Relaxed structures: F-43m GaAs(111)A on R-3c Al2O3(0001)

4 cells of GaAs(111)A on 3 of Al2O3(0001), with [1-10] along [10-10]; the film is strained by +2.9% and +2.9% in the plane and −1.2% along its normal. The learned potential PET-MAD placed the film on the substrate, for up to three pairs of terminations. DFT then relaxed up to 6 Å on each side of the interface, with the rest of the substrate held and the rest of the film rigid, and the same atoms of each slab alone.

The interface (48 Al, 28 As, 28 Ga and 72 O atoms), relaxed in r2SCAN+rVV10:
176
Lattice="0 8.2256 0 -7.1236 -4.1128 0 0 0 51.84" pbc="T T F"
Al -2.374 -1.37 6.627
Al -4.748 2.742 6.627
Al 0.001 2.742 6.627
O -6.32 -2.845 6.82
O -4.053 -1.332 6.819
O -6.249 0.062 6.82
O -1.5 0.062 6.82
O -3.945 1.268 6.82
O -6.427 2.781 6.819
O -1.678 2.781 6.819
O -3.874 4.175 6.82
O -1.571 5.381 6.82
Al -2.374 1.37 7.702
Al -4.749 5.483 7.702
Al 0 5.483 7.702
Al -4.749 0 7.966
Al 0 0 7.966
Al -2.374 4.112 7.966
O -5.489 -1.463 8.966
O -3.112 0.089 8.966
O -5.646 1.371 8.967
O -0.896 1.371 8.967
O -3.115 2.649 8.966
O -5.486 4.202 8.966
O -0.737 4.202 8.966
O -3.271 5.484 8.967
O -0.74 6.762 8.966
Al -4.749 2.741 9.841
Al 0 2.741 9.841
Al -2.374 6.854 9.841
Al -4.749 -2.742 10.298
Al -2.375 1.371 10.298
Al 0 5.484 10.298
O -6.396 -2.631 11.143
O -3.829 -1.371 11.143
O -6.396 -0.111 11.143
O -1.647 -0.111 11.143
O -4.022 1.482 11.143
O -6.203 2.742 11.143
O -1.454 2.742 11.143
O -4.022 4.001 11.143
O -1.647 5.595 11.143
Al -4.749 0 11.982
Al 0 0 11.982
Al -2.374 4.113 11.982
Al -2.374 -1.371 12.464
Al -4.749 2.742 12.464
Al 0 2.742 12.464
O -5.476 -1.259 13.302
O -3.295 0 13.302
O -5.476 1.26 13.302
O -0.727 1.259 13.302
O -3.102 2.853 13.302
O -5.669 4.113 13.302
O -0.92 4.113 13.302
O -3.102 5.372 13.302
O -0.727 6.966 13.302
Al -4.749 -2.742 14.14
Al -2.374 1.371 14.14
Al 0 5.484 14.14
Al -4.749 0 14.623
Al 0 0 14.623
Al -2.374 4.113 14.623
O -6.203 -2.742 15.461
O -4.022 -1.482 15.461
O -6.396 0.111 15.461
O -1.647 0.111 15.461
O -3.829 1.371 15.461
O -6.396 2.63 15.461
O -1.647 2.631 15.461
O -4.022 4.224 15.461
O -1.454 5.484 15.461
Al -2.374 -1.371 16.299
Al -4.749 2.742 16.299
Al 0 2.742 16.299
Al -4.749 -2.742 16.782
Al -2.374 1.371 16.782
Al 0 5.484 16.782
O -5.669 -1.371 17.62
O -3.102 -0.111 17.62
O -5.476 1.482 17.62
O -0.727 1.482 17.62
O -3.295 2.742 17.62
O -5.476 4.001 17.62
O -0.727 4.001 17.62
O -3.102 5.595 17.62
O -0.92 6.855 17.62
Al -4.704 -0.001 18.463
Al -2.397 4.153 18.465
Al -0.024 8.186 18.465
Al 0 2.742 18.841
Al -2.375 -1.371 18.983
Al -4.749 2.742 18.971
O -4.025 1.235 19.739
O -6.416 2.869 19.741
O -3.807 4.122 19.742
O -4.05 -1.278 19.78
O -1.456 0.033 19.78
O -1.618 5.358 19.779
O -6.412 -2.706 19.938
O -6.323 -0.087 19.932
O -1.513 2.793 19.934
Al -2.423 1.34 20.834
Al -4.698 5.458 20.84
Al -0.005 5.541 20.833
Al -4.731 0.045 21.094
Al -7.092 4.075 21.1
Al -2.423 4.105 21.098
Al -7.123 -1.37 21.436
O -5.596 1.401 21.846
O -3.159 0.069 21.901
O -3.167 2.678 21.851
O -5.485 4.143 21.858
O -3.227 5.457 21.905
O -0.737 6.814 21.904
O -5.447 -1.381 22.035
O -0.85 1.299 22.036
O -0.826 4.201 22.033
Al -2.375 -1.369 22.44
Al -4.75 2.735 22.662
Ga -5.019 -1.392 24.179
Ga -1.101 0.959 24.169
Ga -1.014 4.606 24.172
As -5.79 0.884 24.702
As -2.588 2.804 24.708
As -5.889 4.623 24.717
As -2.38 -1.352 24.802
Ga -5.939 0.7 27.146
Ga -5.978 -3.391 27.153
Ga -2.373 2.779 27.151
Ga -2.389 -1.353 27.342
As -3.575 0.732 27.974
As -7.116 2.758 27.974
As -0.014 2.775 27.967
As -3.603 4.801 27.972
Ga -3.584 0.696 30.426
Ga -0.023 2.753 30.426
Ga -3.584 4.809 30.426
Ga -0.023 6.865 30.426
As -4.772 -1.359 31.199
As -1.21 0.697 31.199
As -4.772 2.754 31.199
As -1.21 4.81 31.199
Ga -4.772 -1.36 33.65
Ga -1.21 0.696 33.65
Ga -4.772 2.753 33.65
Ga -1.21 4.809 33.65
As -5.959 -3.416 34.423
As -2.397 -1.359 34.423
As -5.959 0.697 34.423
As -2.397 2.754 34.423
Ga -5.959 -3.416 36.873
Ga -2.397 -1.36 36.873
Ga -5.959 0.696 36.873
Ga -2.397 2.753 36.873
As -3.584 0.697 37.647
As -0.023 2.754 37.647
As -3.584 4.81 37.647
As -0.023 6.866 37.647
Ga -3.584 0.696 40.097
Ga -0.023 2.753 40.097
Ga -3.584 4.809 40.097
Ga -0.023 6.865 40.097
As -4.773 -1.366 40.801
As -1.202 0.697 40.8
As -4.774 2.759 40.8
As -1.209 4.81 41.059
Ga -4.849 -1.503 43.225
Ga -1.04 0.696 43.224
Ga -4.849 2.897 43.224
Ga -1.208 4.819 43.68
As -2.47 -1.226 44.068
As -5.802 0.695 44.064
As -2.462 2.631 44.062
As -5.954 -3.415 44.299
Ga -3.579 0.705 45.242

The strained slab of F-43m GaAs(111)A alone (28 As and 28 Ga atoms), relaxed in r2SCAN+rVV10:
56
Lattice="0 8.2256 0 -7.1236 -4.1128 0 0 0 34.56" pbc="T T F"
Ga -4.958 -1.338 6.978
As -5.828 0.934 7.018
Ga -1.119 0.867 6.979
As -2.622 2.759 7.022
As -5.853 4.625 7.021
Ga -1.107 4.663 6.977
As -2.399 -1.352 7.079
Ga -5.954 -3.401 9.512
Ga -5.951 0.72 9.509
Ga -2.394 2.77 9.512
Ga -2.393 -1.344 9.581
As -3.582 0.72 10.333
As -0.017 2.772 10.332
As -3.584 4.819 10.333
As -0.011 6.884 10.333
Ga -3.58 0.712 12.783
Ga -0.018 2.768 12.783
Ga -3.58 4.825 12.783
Ga -0.018 6.881 12.783
As -4.767 -1.343 13.557
As -1.205 0.713 13.557
As -4.767 2.769 13.557
As -1.205 4.826 13.557
Ga -4.767 -1.344 16.007
Ga -1.205 0.712 16.007
Ga -4.767 2.768 16.007
Ga -1.205 4.825 16.007
As -5.954 -3.4 16.781
As -2.392 -1.343 16.781
As -5.954 0.713 16.781
As -2.392 2.769 16.781
Ga -5.954 -3.401 19.231
Ga -2.393 -1.344 19.231
Ga -5.954 0.712 19.231
Ga -2.393 2.768 19.231
As -3.58 0.713 20.005
As -0.018 2.769 20.005
As -3.58 4.826 20.005
As -0.018 6.882 20.005
Ga -3.58 0.712 22.455
Ga -0.018 2.768 22.455
Ga -3.58 4.825 22.455
Ga -0.018 6.881 22.455
As -4.769 -1.35 23.158
As -1.198 0.713 23.158
As -4.769 2.775 23.158
As -1.204 4.826 23.416
Ga -4.844 -1.487 25.583
Ga -1.036 0.712 25.581
Ga -4.844 2.912 25.581
Ga -1.203 4.835 26.038
As -2.465 -1.21 26.426
As -5.798 0.711 26.421
As -2.457 2.646 26.42
As -5.949 -3.4 26.657
Ga -3.574 0.721 27.6

The interface (48 Al, 28 As, 28 Ga and 72 O atoms), relaxed in r2SCAN+rVV10:
176
Lattice="0 8.2256 0 -7.1236 -4.1128 0 0 0 53.76" pbc="T T F"
Al -2.374 -1.37 6.756
Al -4.748 2.742 6.756
Al 0.001 2.742 6.756
O -6.32 -2.845 6.949
O -4.053 -1.332 6.948
O -6.249 0.062 6.949
O -1.5 0.062 6.949
O -3.945 1.268 6.949
O -6.427 2.781 6.948
O -1.678 2.781 6.948
O -3.874 4.175 6.949
O -1.571 5.381 6.949
Al -2.374 1.37 7.831
Al -4.749 5.483 7.831
Al 0 5.483 7.831
Al -4.749 0 8.095
Al 0 0 8.095
Al -2.374 4.112 8.095
O -5.489 -1.463 9.095
O -3.112 0.089 9.095
O -5.646 1.371 9.096
O -0.896 1.371 9.096
O -3.115 2.649 9.095
O -5.486 4.202 9.095
O -0.737 4.202 9.095
O -3.271 5.484 9.096
O -0.74 6.762 9.095
Al -4.749 2.741 9.97
Al 0 2.741 9.97
Al -2.374 6.854 9.97
Al -4.749 -2.742 10.427
Al -2.375 1.371 10.427
Al 0 5.484 10.427
O -6.396 -2.631 11.273
O -3.829 -1.371 11.273
O -6.396 -0.111 11.273
O -1.647 -0.111 11.273
O -4.022 1.482 11.273
O -6.203 2.742 11.273
O -1.454 2.742 11.273
O -4.022 4.001 11.273
O -1.647 5.595 11.273
Al -4.749 0 12.111
Al 0 0 12.111
Al -2.374 4.113 12.111
Al -2.374 -1.371 12.593
Al -4.749 2.742 12.593
Al 0 2.742 12.593
O -5.476 -1.259 13.431
O -3.295 0 13.431
O -5.476 1.26 13.431
O -0.727 1.259 13.431
O -3.102 2.853 13.431
O -5.669 4.113 13.431
O -0.92 4.113 13.431
O -3.102 5.372 13.431
O -0.727 6.966 13.431
Al -4.749 -2.742 14.269
Al -2.374 1.371 14.269
Al 0 5.484 14.269
Al -4.749 0 14.752
Al 0 0 14.752
Al -2.374 4.113 14.752
O -6.203 -2.742 15.59
O -4.022 -1.482 15.59
O -6.396 0.111 15.59
O -1.647 0.111 15.59
O -3.829 1.371 15.59
O -6.396 2.63 15.59
O -1.647 2.631 15.59
O -4.022 4.224 15.59
O -1.454 5.484 15.59
Al -2.374 -1.371 16.428
Al -4.749 2.742 16.428
Al 0 2.742 16.428
Al -4.749 -2.742 16.911
Al -2.374 1.371 16.911
Al 0 5.484 16.911
O -5.669 -1.371 17.749
O -3.102 -0.111 17.749
O -5.476 1.482 17.749
O -0.727 1.482 17.749
O -3.295 2.742 17.749
O -5.476 4.001 17.749
O -0.727 4.001 17.749
O -3.102 5.595 17.749
O -0.92 6.855 17.749
Al -7.12 -4.106 18.602
Al -4.757 0 18.602
Al -2.371 4.107 18.602
Al -2.375 -1.371 19.034
Al -4.749 2.742 19.034
Al 0 2.742 19.073
O -6.384 -2.852 19.907
O -3.993 -1.277 19.938
O -6.21 0.011 19.907
O -1.484 -0.016 19.938
O -1.653 2.843 19.906
O -1.646 5.407 19.938
O -4.018 1.302 19.953
O -6.363 2.828 19.953
O -3.868 4.096 19.953
Al -4.768 -2.736 20.942
Al -7.12 1.353 20.941
Al -2.36 1.384 20.942
Al -4.764 -0.008 21.205
Al 0 0.017 21.205
Al -2.36 4.105 21.205
O -5.467 -1.415 22.048
O -0.867 1.33 22.047
O -0.79 4.2 22.046
Al -2.375 -1.37 22.081
O -3.186 0.11 22.079
O -5.627 1.298 22.095
Al -4.749 2.742 22.061
O -3.059 2.705 22.095
O -5.561 4.225 22.095
O -3.251 5.413 22.079
O -0.687 6.818 22.079
Al 0 2.743 22.476
As -0.017 2.752 24.957
Ga -6.061 -3.199 26.379
Ga -6.076 0.491 26.367
Ga -2.153 2.769 26.376
As -4.765 2.761 26.87
Ga -2.378 -1.33 27.24
As -4.749 -1.344 27.444
As -1.205 4.835 27.442
As -1.193 0.721 27.463
Ga -4.759 2.776 29.562
Ga -4.739 -1.336 29.879
Ga -1.207 0.702 29.89
Ga -1.206 4.85 29.877
As -3.57 0.722 30.583
As -0.009 2.778 30.583
As -3.57 4.835 30.583
As -0.009 6.891 30.583
Ga -3.57 0.721 33.033
Ga -0.008 2.778 33.033
Ga -3.57 4.834 33.033
Ga -0.008 6.89 33.033
As -5.945 -3.391 33.807
As -2.383 -1.335 33.807
As -5.945 0.722 33.807
As -2.383 2.778 33.807
Ga -5.944 -3.391 36.257
Ga -2.382 -1.335 36.257
Ga -5.944 0.721 36.257
Ga -2.382 2.778 36.257
As -4.758 -1.335 37.03
As -1.196 0.722 37.03
As -4.758 2.778 37.03
As -1.196 4.835 37.03
Ga -4.757 -1.335 39.481
Ga -1.195 0.721 39.481
Ga -4.757 2.778 39.481
Ga -1.195 4.834 39.481
As -3.57 0.722 40.254
As -0.009 2.778 40.254
As -3.57 4.835 40.254
As -0.009 6.891 40.254
Ga -3.564 0.741 42.716
Ga -0.032 2.779 42.716
Ga -3.564 4.818 42.716
Ga -0.011 6.893 42.707
As -5.937 -3.37 43.498
As -2.408 -1.332 43.496
As -5.937 0.706 43.495
As -2.385 2.78 43.472
Ga -6.206 1.175 45.896
Ga -2.385 2.781 45.926
Ga -6.205 4.385 45.899
Ga -1.863 6.894 45.897
As -1.217 0.758 46.957
As -4.717 2.78 46.961
As -1.216 4.804 46.958

The strained slab of F-43m GaAs(111)A alone (28 As and 28 Ga atoms), relaxed in r2SCAN+rVV10:
56
Lattice="0 8.2256 0 -7.1236 -4.1128 0 0 0 35.84" pbc="T T F"
As -0.024 2.768 6.803
Ga -6.094 -3.145 8.366
Ga -6.108 0.457 8.356
Ga -2.111 2.781 8.366
As -4.771 2.774 8.86
Ga -2.385 -1.322 9.29
As -4.756 -1.334 9.445
As -1.211 4.845 9.445
As -1.202 0.731 9.462
Ga -4.765 2.786 11.541
Ga -4.745 -1.328 11.878
Ga -1.215 0.71 11.888
Ga -1.214 4.859 11.878
As -3.577 0.731 12.576
As -0.015 2.787 12.576
As -3.577 4.844 12.576
As -0.015 6.9 12.576
Ga -3.576 0.73 15.026
Ga -0.015 2.787 15.026
Ga -3.576 4.843 15.026
Ga -0.015 6.899 15.026
As -5.952 -3.382 15.8
As -2.39 -1.325 15.8
As -5.952 0.731 15.8
As -2.39 2.787 15.8
Ga -5.951 -3.382 18.25
Ga -2.389 -1.326 18.25
Ga -5.951 0.73 18.25
Ga -2.389 2.787 18.25
As -4.764 -1.325 19.024
As -1.203 0.731 19.024
As -4.764 2.787 19.024
As -1.203 4.844 19.024
Ga -4.764 -1.326 21.474
Ga -1.202 0.73 21.474
Ga -4.764 2.787 21.474
Ga -1.202 4.843 21.474
As -3.577 0.731 22.247
As -0.015 2.787 22.247
As -3.577 4.844 22.247
As -0.015 6.9 22.247
Ga -3.57 0.75 24.709
Ga -0.038 2.788 24.709
Ga -3.571 4.827 24.71
Ga -0.018 6.902 24.7
As -5.944 -3.361 25.492
As -2.414 -1.323 25.49
As -5.944 0.715 25.488
As -2.392 2.789 25.465
Ga -6.212 1.184 27.889
Ga -2.392 2.79 27.919
Ga -6.212 4.394 27.892
Ga -1.869 6.903 27.89
As -1.224 0.767 28.95
As -4.724 2.789 28.954
As -1.223 4.813 28.951
